Relaxed surfaces of MgNiO3 (R-3)

Miller indices refer to the conventional cell with roughly a = 4.9 Å, c = 13.4 Å. A slab's termination, or an adsorbate's site, needn't be the most stable one. Unless it was free, the lattice is the bulk crystal's, which may come from another functional.

A (0001) slab (6 Mg, 6 Ni and 18 O atoms), relaxed in r2SCAN+rVV10:
30
Lattice="4.8693 0 0 -2.4346 4.2169 0 0 0 27.0416" pbc="T T F"
O 1.904 0.029 7.905
O 3.892 1.635 7.905
O 1.508 2.553 7.905
Mg 0 0 8.197
Ni 0 2.811 8.896
Ni 2.435 1.406 8.996
O 0.77 1.471 9.963
O -1.546 2.814 9.963
O 0.775 4.148 9.963
Mg 0 0 11.028
Mg 0 2.811 11.537
O 1.486 0.096 12.482
O 4.044 1.239 12.482
O 1.775 2.882 12.482
Ni 2.435 1.406 13.423
Ni 0 0 13.619
O 3.26 0.167 14.559
O 0.949 1.31 14.559
O 3.095 2.74 14.559
Mg 0 2.811 15.504
Mg 2.435 1.406 16.014
O -0.775 1.474 17.078
O 1.546 2.808 17.078
O -0.77 4.151 17.078
Ni 0 0 18.045
Ni 0 2.811 18.146
Mg 2.435 1.406 18.845
O 0.53 1.377 19.136
O -1.508 3.069 19.136
O 0.977 3.988 19.136

A (10-14) slab (8 Mg, 8 Ni and 24 O atoms), relaxed in r2SCAN+rVV10 with the first 16 atoms held:
40
Lattice="4.8693 0 0 0 7.1906 0 0 0 24.1995" pbc="T T F"
O 0.963 6.024 10.05
O 1.793 3.483 10.685
O 3.265 6.893 10.742
Ni 2.435 5.235 10.865
Mg 2.435 1.469 11.079
Mg 0 3.02 11.388
Ni 0 6.445 11.602
O 4.039 4.787 11.725
O 0.641 1.007 11.782
O 1.472 5.655 12.417
O 3.398 2.131 12.679
O 4.228 6.78 13.314
O 0.83 3 13.371
Ni 0 1.342 13.494
Mg 0 4.766 13.708
Mg 2.435 6.318 14.017
O 3.463 2.75 7.475
O 0.515 6.682 7.499
O 4.265 0.286 7.953
O 0.956 3.538 8.034
Ni 0.03 2.005 8.268
Mg 0.003 5.103 8.568
Mg 2.349 6.895 8.674
Ni 2.464 3.134 8.951
O 1.67 1.482 9.081
O 3.019 4.946 9.073
O 3.955 2.401 9.78
Ni 2.444 2.559 14.227
O 1.607 0.893 14.317
O 3.081 4.306 14.336
O 3.891 1.761 15.044
O 0.994 5.365 15.377
O 1.882 2.87 16.061
Ni 2.497 4.64 16.138
O 3.112 6.351 16.128
Mg 2.194 0.851 16.252
Mg 4.86 2.55 16.539
Ni 4.811 5.996 16.725
O 0.43 0.564 17.046
O 4.091 4.297 17.055

A (10-17) slab (12 Mg, 12 Ni and 36 O atoms), relaxed in r2SCAN+rVV10 with the first 24 atoms held:
60
Lattice="4.8693 0 0 -2.4346 10.8124 0 0 0 24.7315" pbc="T T F"
O -0.83 3.804 10.476
Mg 0 2.009 10.579
Mg 2.435 0.429 10.656
O 0.83 9.445 10.759
O 1.472 4.815 10.937
Ni 0 7.867 11.281
O 0.641 0.151 11.451
O -0.641 6.124 11.533
Ni 2.435 9.22 11.702
O 3.398 1.46 12.047
O 1.604 7.642 12.224
Mg 2.435 5.846 12.327
Mg 0 4.266 12.405
O 0.83 2.471 12.507
O -0.963 8.652 12.685
Ni 0 0.892 13.029
O 3.076 3.989 13.199
O 1.793 9.961 13.281
Ni 2.435 2.245 13.45
O 0.963 5.297 13.795
O 1.604 0.667 13.973
Mg 0 9.684 14.075
Mg 2.435 8.104 14.153
O 3.265 6.308 14.255
O 0.931 1.604 7.127
O -1.834 8.421 7.609
Mg 0.042 3.148 7.847
O 2.985 3.276 7.842
Ni 0.155 0.161 7.875
O 1.922 9.277 8.106
Ni 2.464 1.563 8.179
O 0.943 4.688 8.555
O -0.595 10.734 8.674
Mg -0.079 8.889 8.772
O 4.011 1.168 9.022
O 3.34 5.582 8.986
Mg 2.42 7.244 9.068
Ni 2.429 4.07 9.464
O 0.58 7.134 9.635
O 1.736 2.344 9.757
Ni -0.007 5.376 9.968
O -1.482 8.421 10.322
O 3.917 1.691 14.409
Ni 2.442 4.736 14.763
O 0.699 7.769 14.975
O 1.855 2.978 15.097
Ni 0.005 6.042 15.268
Mg 0.014 2.869 15.663
O -0.906 4.53 15.746
O -1.577 8.944 15.71
Mg 2.514 1.223 15.959
O 0.595 10.19 16.057
O 1.491 5.424 16.176
O 0.512 0.836 16.626
Ni -0.029 8.549 16.553
O -0.551 6.836 16.89
Mg 2.392 6.964 16.884
Ni 2.28 9.951 16.857
O 4.269 1.691 17.123
O 1.504 8.508 17.604

A (01-12) slab (6 Mg, 6 Ni and 18 O atoms), relaxed in r2SCAN+rVV10:
30
Lattice="4.8693 0 0 0 5.2911 0 0 0 23.8015" pbc="T T F"
O 0.627 3.409 7.235
O 1.58 0.92 7.341
Mg 2.351 4.262 7.572
Ni 0.046 1.821 7.79
O 3.871 0.303 8.2
O 3.387 2.71 8.33
Ni 2.44 1.214 8.949
Mg 4.841 4.117 9.09
O 0.858 2.127 9.365
O 1.771 4.858 9.511
O 3.096 1.232 10.723
O 4.033 3.968 10.901
Mg 4.855 2.006 11.148
Ni 2.434 4.872 11.258
O 1.468 3.374 11.844
O 0.967 0.487 11.958
Ni 0.001 4.279 12.543
Mg 2.449 1.855 12.653
O 3.271 5.184 12.901
O 4.208 2.629 13.079
O 0.663 4.293 14.291
O 1.576 1.733 14.437
Mg 2.463 5.035 14.712
Ni 4.864 2.647 14.853
O 3.917 1.151 15.471
O 3.433 3.558 15.602
Ni 2.389 2.039 16.012
Mg 0.083 4.89 16.229
O 0.854 2.941 16.461
O 1.807 0.452 16.567
